Relaxed structures: In0.125Al0.875As0.25Sb0.75/In0.5Al0.5As0.5Sb0.5 on AlSb(001)

Each layer is strained to the substrate's lattice, and an alloy is one quasirandom cell.

Bulk In0.125Al0.875As0.25Sb0.75, strained in its (001) plane (14 Al, 4 As, 2 In and 12 Sb atoms), relaxed in r2SCAN+rVV10:
32
Lattice="8.7186 0 0 0 8.7186 0 0 0 11.9969" pbc="T T T"
Al 4.4 4.355 0.733
In 8.683 4.37 0.697
Al 4.373 8.715 0.915
Al 8.71 8.703 0.906
As 2.168 8.649 2.199
As 6.559 0.018 2.274
Sb 2.247 4.431 2.282
Sb 6.477 4.339 2.368
Al 2.182 6.685 3.708
Al 6.538 6.667 3.685
In 2.097 2.058 3.8
Al 6.627 2.051 3.769
Sb 4.377 6.61 5.237
Sb 8.701 6.581 5.23
Sb 4.463 2.128 5.308
As 8.6 2.12 5.297
Al 8.683 4.256 6.633
Al 4.374 4.379 6.719
Al 8.599 0.082 6.755
Al 4.48 8.713 6.85
Sb 2.17 0.017 8.184
As 6.551 0.01 8.22
Sb 2.151 4.338 8.212
Sb 6.553 4.354 8.252
Al 6.542 6.678 9.643
Al 6.526 2.045 9.673
Al 2.18 6.57 9.721
Al 2.196 2.144 9.754
Sb 8.701 2.033 11.209
Sb 8.693 6.685 11.183
Sb 4.381 2.121 11.281
Sb 4.391 6.59 11.253

A superlattice of the two layers (32 Al, 19 As, 16 In and 29 Sb atoms), relaxed in r2SCAN:
96
Lattice="8.7186 0 0 0 8.7186 0 0 0 36.1064" pbc="T T T"
In 8.693 4.341 0.667
Al 4.383 4.442 0.717
Al 0.002 8.702 0.895
Al 4.363 8.651 0.868
As 6.551 0.005 2.242
As 2.176 8.647 2.182
Sb 6.476 4.349 2.333
Sb 2.241 4.427 2.271
Al 6.615 2.05 3.732
Al 2.175 6.683 3.69
Al 6.545 6.666 3.666
In 2.113 2.054 3.784
Sb 4.377 6.607 5.213
Sb 8.702 6.583 5.216
Sb 4.47 2.127 5.297
As 8.597 2.12 5.259
Al 8.684 4.252 6.609
Al 8.6 0.088 6.728
Al 4.376 4.38 6.703
Al 4.48 8.709 6.83
Sb 2.168 0.02 8.165
As 6.556 0.013 8.193
Sb 2.151 4.338 8.195
Sb 6.558 4.355 8.23
Al 6.533 2.044 9.648
Al 6.549 6.682 9.616
Al 2.195 2.145 9.739
Al 2.178 6.573 9.704
Sb 8.699 2.037 11.198
Sb 4.401 6.6 11.223
Sb 8.689 6.689 11.168
Sb 4.391 2.118 11.251
Al 4.414 4.358 12.682
In 8.672 4.378 12.687
Al 4.386 0.002 12.894
Al 8.709 8.703 12.891
Sb 2.27 4.443 14.221
As 2.176 8.653 14.164
As 6.564 0.026 14.284
Sb 6.457 4.345 14.357
In 2.114 2.077 15.74
Al 2.217 6.683 15.66
Al 6.517 6.669 15.69
Al 6.623 2.067 15.786
Sb 0.014 6.505 17.148
As 8.644 2.209 17.242
Sb 4.434 2.112 17.309
Sb 4.359 6.628 17.26
Al 0.065 4.274 18.635
Al 4.287 4.369 18.698
In 8.689 0.055 18.815
Al 4.371 0.007 18.902
As 2.169 4.348 20.009
Sb 6.544 4.296 20.162
As 2.271 8.714 20.194
As 6.429 0.053 20.291
In 2.218 2.221 21.618
In 2.245 6.487 21.645
Al 6.493 2.086 21.675
In 6.459 6.597 21.811
Sb 8.643 2.138 23.21
Sb 4.432 2.257 23.319
As 4.304 6.475 23.342
Sb 0.047 6.575 23.361
Al 4.375 4.481 24.788
In 8.668 4.309 24.942
In 4.298 8.636 24.903
In 0.091 0.056 25.063
Sb 2.307 4.278 26.425
Sb 6.381 4.404 26.537
As 2.246 0.067 26.568
Sb 6.503 8.68 26.655
Al 2.34 2.097 27.957
In 2.215 6.583 28.045
Al 6.369 2.215 28.058
Al 6.505 6.499 28.184
Sb 0.03 2.277 29.347
As 4.318 2.166 29.477
As 8.65 6.452 29.469
As 4.431 6.548 29.57
Al 4.371 0.016 30.834
Al 4.277 4.344 30.803
Al 0.1 4.451 30.901
In 8.682 8.663 30.926
As 2.227 4.403 32.216
As 2.32 8.683 32.193
As 6.374 0.067 32.295
Sb 6.509 4.278 32.299
In 2.23 2.154 33.668
Al 6.479 2.039 33.766
In 2.351 6.574 33.793
In 6.369 6.636 33.844
Sb 8.658 2.006 35.271
Sb 0.008 6.684 35.312
Sb 4.414 2.146 35.427
As 4.356 6.584 35.554
